Relaxed structures: Fm-3m YSb(100) on I41/amd GdVO4(110)

5 cells of YSb(100) on 3 of GdVO4(110), with [001] along [001]; the film is strained by +2.0% and −1.9% in the plane and +0.2% along its normal. The learned potential PET-MAD placed the film on the substrate, for up to three pairs of terminations. DFT then relaxed up to 6 Å on each side of the interface, with the rest of the substrate held and the rest of the film rigid, and the same atoms of each slab alone.

The interface (24 Gd, 96 O, 20 Sb, 24 V and 20 Y atoms), relaxed in r2SCAN+rVV10:
184
Lattice="3.3437 5.3591 0 -14.5559 5.3591 0 0 0 44.8" pbc="T T F"
O -1.327 1.228 6.812
O -7.253 4.131 6.806
O -1.287 4.131 6.806
O -9.916 6.587 6.812
O -3.95 6.587 6.812
O -9.876 9.49 6.806
V -7.278 2.681 7.676
V -1.312 2.681 7.676
V -9.901 8.04 7.676
Gd -11.575 5.36 7.904
Gd -5.609 5.36 7.904
Gd 0.358 5.36 7.904
O -2.749 2.307 8.623
O -5.848 3.055 8.633
O 0.118 3.055 8.633
O -11.338 7.666 8.623
O -5.372 7.666 8.623
O -8.471 8.414 8.633
O -9.975 4.939 9.378
O -4.009 4.939 9.378
O 1.958 4.939 9.378
O -13.175 5.785 9.373
O -7.209 5.785 9.373
O -1.242 5.785 9.373
Gd -4.295 2.68 10.236
Gd 1.672 2.68 10.236
Gd -6.917 8.039 10.236
V 0 0.001 10.289
V -8.59 5.36 10.289
V -2.623 5.36 10.289
O -0.196 1.412 11.21
O -8.389 3.944 11.204
O -2.422 3.944 11.204
O -8.786 6.771 11.21
O -2.819 6.771 11.21
O -11.012 9.303 11.204
O -3.176 1.422 11.834
O -5.412 3.936 11.837
O 0.555 3.936 11.837
O -11.765 6.781 11.834
O -5.798 6.781 11.834
O -8.035 9.295 11.837
Gd -7.278 2.68 12.762
Gd -1.311 2.68 12.762
V -11.573 5.359 12.762
V -5.606 5.359 12.762
V 0.36 5.359 12.762
Gd -9.901 8.039 12.762
O -12.94 4.925 13.693
O -6.974 4.925 13.693
O -1.007 4.925 13.693
O -10.205 5.793 13.693
O -4.239 5.793 13.693
O 1.728 5.793 13.693
O -5.662 2.246 14.363
O 0.304 2.246 14.363
O -2.927 3.113 14.363
O -8.285 7.605 14.363
O -11.517 8.473 14.363
O -5.55 8.473 14.363
Gd 0 0 15.293
V -4.295 2.68 15.293
V 1.672 2.68 15.293
Gd -8.589 5.359 15.293
Gd -2.623 5.359 15.293
V -6.918 8.039 15.293
O -10.473 4.098 16.224
O -4.506 4.098 16.224
O 1.46 4.099 16.224
O -12.673 6.62 16.224
O -6.706 6.62 16.224
O -0.74 6.62 16.224
O -1.1 1.261 16.894
O -7.489 4.099 16.894
O -1.523 4.099 16.894
O -9.689 6.62 16.894
O -3.723 6.62 16.894
O -10.112 9.458 16.894
V -7.278 2.68 17.825
V -1.311 2.68 17.825
Gd -11.573 5.359 17.825
Gd -5.606 5.359 17.825
Gd 0.36 5.359 17.825
V -9.901 8.039 17.825
O -2.679 2.246 18.755
O -5.91 3.113 18.755
O 0.056 3.113 18.755
O -11.268 7.605 18.755
O -5.302 7.605 18.755
O -8.533 8.473 18.755
O -9.957 4.925 19.425
O -3.99 4.925 19.425
O 1.976 4.925 19.425
O -13.188 5.793 19.425
O -7.222 5.793 19.425
O -1.255 5.793 19.425
V 0 0 20.355
Gd -4.295 2.68 20.355
Gd 1.672 2.68 20.355
V -8.589 5.359 20.355
V -2.623 5.359 20.355
Gd -6.918 8.039 20.355
O -2.387 3.924 21.24
O -8.825 6.794 21.241
O -0.191 1.425 21.27
O -8.391 3.959 21.337
O -2.82 6.759 21.338
O -11.021 9.294 21.27
O -3.12 1.378 21.898
O -8.09 9.339 21.899
O 0.662 3.927 21.973
O -11.873 6.79 21.972
O -5.384 3.953 22.065
O -5.826 6.765 22.064
Gd -1.23 2.689 22.839
Gd -9.982 8.028 22.839
V -11.661 5.354 22.86
V 0.45 5.363 22.86
Gd -7.277 2.68 23.005
V -5.605 5.359 23.002
O -0.96 4.888 23.717
O -10.252 5.828 23.72
O -13.031 4.89 23.783
O 1.82 5.827 23.784
O -6.976 4.892 23.942
O -4.234 5.827 23.943
O -3.006 3.274 24.13
O -8.21 7.445 24.136
O 0.312 2.275 24.626
O -11.525 8.443 24.622
O -5.695 2.332 24.766
O -5.517 8.388 24.759
V -4.048 2.643 25.32
Gd -8.782 5.319 25.295
Gd -2.428 5.4 25.294
V -7.16 8.074 25.322
Gd 3.345 5.358 25.408
V -12.882 8.036 25.586
O -0.271 6.478 25.745
O -10.937 4.237 25.755
O -12.679 6.47 26.348
O 1.476 4.242 26.354
O -3.61 3.839 26.547
O -7.585 6.871 26.546
Sb -0.572 2.014 28.458
Y 1.135 4.699 28.509
Y -12.32 5.999 28.499
Sb -10.615 8.684 28.454
Sb -9.667 4.431 28.584
Sb -1.516 6.27 28.583
Y -3.161 3.613 28.699
Sb -5.592 5.352 28.7
Y -8.024 7.089 28.7
Y -3.919 8.031 28.874
Y -0.461 2.085 31.625
Y -10.722 8.613 31.624
Y -9.807 4.364 31.711
Sb 1.207 4.762 31.702
Y -5.59 5.35 31.739
Sb -12.39 5.936 31.698
Y -1.375 6.336 31.711
Sb -3.05 3.661 31.806
Sb -8.132 7.038 31.806
Sb -3.919 8.03 31.833
Sb -0.438 2.133 34.785
Sb -9.84 4.277 34.785
Sb -5.591 5.349 34.785
Sb -1.343 6.421 34.785
Sb -10.745 8.564 34.785
Y -3.013 3.742 34.868
Y 1.236 4.814 34.868
Y -12.415 5.886 34.868
Y -8.167 6.958 34.868
Y -3.918 8.029 34.868
Y -0.441 2.135 37.774
Y -9.843 4.278 37.774
Y -5.595 5.35 37.774
Y -1.346 6.422 37.774
Y -10.748 8.566 37.774
Sb -3.016 3.742 38.028
Sb 1.233 4.814 38.028
Sb -12.418 5.886 38.028
Sb -8.169 6.958 38.028
Sb -3.921 8.03 38.028

The strained slab of Fm-3m YSb(100) alone (20 Sb and 20 Y atoms), relaxed in r2SCAN+rVV10:
40
Lattice="3.3437 5.3591 0 -14.5559 5.3591 0 0 0 23.04" pbc="T T F"
Sb -0.429 2.132 6.774
Sb -9.832 4.276 6.774
Sb -5.583 5.348 6.774
Sb -1.334 6.42 6.774
Sb -10.736 8.563 6.774
Y -3.006 3.74 7.013
Y 1.243 4.812 7.013
Y -12.408 5.884 7.013
Y -8.16 6.955 7.013
Y -3.911 8.027 7.013
Y -0.428 2.131 9.929
Y -9.83 4.274 9.929
Y -5.582 5.347 9.929
Y -1.333 6.418 9.929
Y -10.735 8.562 9.929
Sb -3.005 3.739 10.019
Sb 1.244 4.81 10.019
Sb -12.407 5.882 10.019
Sb -8.158 6.954 10.019
Sb -3.91 8.026 10.019
Sb -0.427 2.128 13.026
Sb -9.829 4.271 13.026
Sb -5.581 5.343 13.026
Sb -1.332 6.415 13.026
Sb -10.734 8.559 13.026
Y -3.002 3.736 13.109
Y 1.247 4.808 13.109
Y -12.405 5.88 13.109
Y -8.156 6.952 13.109
Y -3.907 8.024 13.109
Y -0.43 2.129 16.015
Y -9.832 4.273 16.015
Y -5.584 5.345 16.015
Y -1.335 6.417 16.015
Y -10.737 8.56 16.015
Sb -3.005 3.737 16.269
Sb 1.244 4.809 16.269
Sb -12.407 5.88 16.269
Sb -8.159 6.952 16.269
Sb -3.91 8.024 16.269
